Relaxed crystal structures

IrTe6Cl3 (R-3c), relaxed in r2SCAN+rVV10:
{"group": "R-3c", "cell": {"a": 14.409, "c": 9.726}, "sites": [["Ir", "6a", 0, 0, 0.25], ["Te", "36f", 0.0785, 0.1762, 0.0949], ["Cl", "18e", 0.7313, 0, 0.25]]}

RhTe6Cl3 (R-3c), relaxed in r2SCAN+rVV10:
{"group": "R-3c", "cell": {"a": 14.404, "c": 9.692}, "sites": [["Rh", "6a", 0, 0, 0.25], ["Te", "36f", 0.0782, 0.1765, 0.0941], ["Cl", "18e", 0.7318, 0, 0.25]]}

La3YTe6 (R-3c), relaxed in r2SCAN+rVV10:
{"group": "R-3c", "cell": {"a": 12.489, "c": 14.805}, "sites": [["Y", "6a", 0, 0, 0.25], ["Te", "36f", 0.1977, 0.0286, 0.1151], ["La", "18e", 0.3881, 0, 0.25]]}

La2Te3 (R-3c), relaxed in r2SCAN+rVV10:
{"group": "R-3c", "cell": {"a": 12.548, "c": 15.107}, "sites": [["La", "6a", 0, 0, 0.25], ["Te", "36f", 0.2017, 0.0303, 0.1111], ["La", "18e", 0.3859, 0, 0.25]]}

YAc3Te6 (R-3c), relaxed in r2SCAN+rVV10:
{"group": "R-3c", "cell": {"a": 12.796, "c": 15.089}, "sites": [["Y", "6a", 0, 0, 0.25], ["Te", "36f", 0.1945, 0.0282, 0.1167], ["Ac", "18e", 0.388, 0, 0.25]]}

RhTe6Br3 (R-3c), relaxed in r2SCAN+rVV10:
{"group": "R-3c", "cell": {"a": 14.771, "c": 9.807}, "sites": [["Rh", "6a", 0, 0, 0.25], ["Te", "36f", 0.0742, 0.1717, 0.0942], ["Br", "18e", 0.7304, 0, 0.25]]}

YAc3Te6 (P21/m), relaxed in r2SCAN+rVV10:
{"group": "P2_1/m", "cell": {"a": 12.595, "b": 4.632, "c": 12.17, "beta": 90.39}, "sites": [["Y", "2e", 0.9887, 0.25, 0.3144], ["Ac", "2e", 0.4888, 0.25, 0.1896], ["Ac", "2e", 0.2956, 0.25, 0.4992], ["Ac", "2e", 0.8111, 0.25, 0.9991], ["Te", "2e", 0.0425, 0.25, 0.8624], ["Te", "2e", 0.5452, 0.25, 0.6214], ["Te", "2e", 0.8957, 0.25, 0.5565], ["Te", "2e", 0.3762, 0.25, 0.9433], ["Te", "2e", 0.2205, 0.25, 0.2078], ["Te", "2e", 0.7399, 0.25, 0.2977]]}

YAc3Te6 (P21/m), relaxed in r2SCAN+rVV10:
{"group": "P2_1/m", "cell": {"a": 8.656, "b": 4.647, "c": 17.74, "beta": 89.84}, "sites": [["Y", "2e", 0.7782, 0.25, 0.5405], ["Ac", "2e", 0.2687, 0.25, 0.9552], ["Ac", "2e", 0.1353, 0.25, 0.2099], ["Ac", "2e", 0.6364, 0.25, 0.3084], ["Te", "2e", 0.0102, 0.25, 0.3997], ["Te", "2e", 0.4997, 0.25, 0.1157], ["Te", "2e", 0.1527, 0.25, 0.7741], ["Te", "2e", 0.6542, 0.25, 0.7058], ["Te", "2e", 0.371, 0.25, 0.5521], ["Te", "2e", 0.8765, 0.25, 0.9304]]}

K3LaTe6 (R-3c), relaxed in r2SCAN+rVV10:
{"group": "R-3c", "cell": {"a": 12.882, "c": 16.315}, "sites": [["La", "6a", 0, 0, 0.25], ["Te", "36f", 0.2294, 0.0813, 0.1271], ["K", "18e", 0.4434, 0, 0.25]]}

LuAc3Te6 (R-3c), relaxed in r2SCAN+rVV10:
{"group": "R-3c", "cell": {"a": 12.767, "c": 14.971}, "sites": [["Lu", "6a", 0, 0, 0.25], ["Te", "36f", 0.1929, 0.028, 0.1181], ["Ac", "18e", 0.3887, 0, 0.25]]}
